Relaxed structures: In0.5625Ga0.4375As/In0.6875Al0.3125As on In0.625Al0.375As(001)

Each layer is strained to the substrate's lattice, and an alloy is one quasirandom cell.

A superlattice of the two layers (Al6As48Ga11In31), relaxed in r2SCAN:
96
Lattice="8.3835 0 0 0 8.3835 0 0 0 35.5059" pbc="T T T"
In 8.37 4.202 0.724
Ga 4.209 4.209 0.788
In 8.366 8.368 0.845
In 4.205 8.373 0.854
As 6.212 4.189 2.245
As 2.177 4.269 2.18
As 6.288 0.006 2.44
As 2.092 8.293 2.379
In 2.106 2.154 3.737
Ga 6.272 2.159 3.701
Ga 2.109 6.216 3.68
Ga 6.275 6.227 3.68
As 4.195 6.187 5.04
As 8.38 6.176 5.02
As 8.264 2.197 5.144
As 4.308 2.19 5.165
Ga 4.229 4.228 6.528
Ga 8.344 4.227 6.522
In 4.23 8.341 6.548
In 8.337 8.34 6.549
As 2.095 4.196 7.814
As 6.287 4.299 7.936
As 2.101 0.007 8.037
As 6.273 8.277 8.161
In 2.116 2.175 9.489
In 6.272 2.166 9.496
In 2.114 6.22 9.482
Ga 6.275 6.217 9.487
As 8.277 6.236 10.891
As 0.003 2.13 11.017
As 4.302 6.157 10.964
As 4.193 2.224 11.089
In 4.233 8.344 12.434
In 8.335 8.334 12.447
Ga 4.232 4.233 12.512
In 8.343 4.229 12.558
As 2.212 4.311 13.929
As 2.098 8.264 13.924
As 6.168 4.197 14.058
As 6.277 8.382 14.058
In 2.133 2.086 15.34
Ga 6.239 2.085 15.406
Ga 2.139 6.3 15.378
Ga 6.245 6.301 15.407
As 8.296 2.101 16.741
As 0.007 6.283 16.678
As 4.184 6.395 16.807
As 4.268 1.989 16.869
In 4.201 4.207 18.273
In 8.372 4.208 18.267
Al 4.204 8.372 18.297
In 8.372 8.368 18.283
As 2.204 0.004 19.74
As 2.093 4.187 19.8
As 6.288 4.193 19.816
As 6.179 8.376 19.758
In 2.134 2.09 21.349
In 6.251 2.089 21.349
In 2.138 6.293 21.336
In 6.253 6.292 21.334
As 8.377 6.299 22.829
As 0 2.087 22.863
As 4.207 6.186 22.947
As 4.193 2.198 22.979
Al 4.21 4.21 24.408
In 8.362 4.21 24.403
In 4.213 8.369 24.396
In 8.359 8.368 24.4
As 2.204 4.295 25.835
As 6.177 4.194 25.924
As 2.096 8.283 25.902
As 6.285 0.002 25.992
In 2.132 2.106 27.295
Al 6.255 2.1 27.298
Al 2.13 6.284 27.294
Al 6.258 6.286 27.296
As 0.003 6.273 28.578
As 8.285 2.111 28.666
As 4.194 6.382 28.688
As 4.296 2.003 28.776
In 4.21 4.213 30.191
In 8.367 4.215 30.196
Al 4.21 8.366 30.18
In 8.37 8.362 30.186
As 2.213 0 31.622
As 2.1 4.191 31.717
As 6.173 8.373 31.653
As 6.287 4.2 31.751
In 2.142 2.076 33.243
In 2.145 6.307 33.24
In 6.246 2.074 33.257
In 6.249 6.309 33.254
As 0.001 6.332 34.729
As 0.006 2.048 34.75
As 4.19 2.175 34.888
As 4.203 6.213 34.867
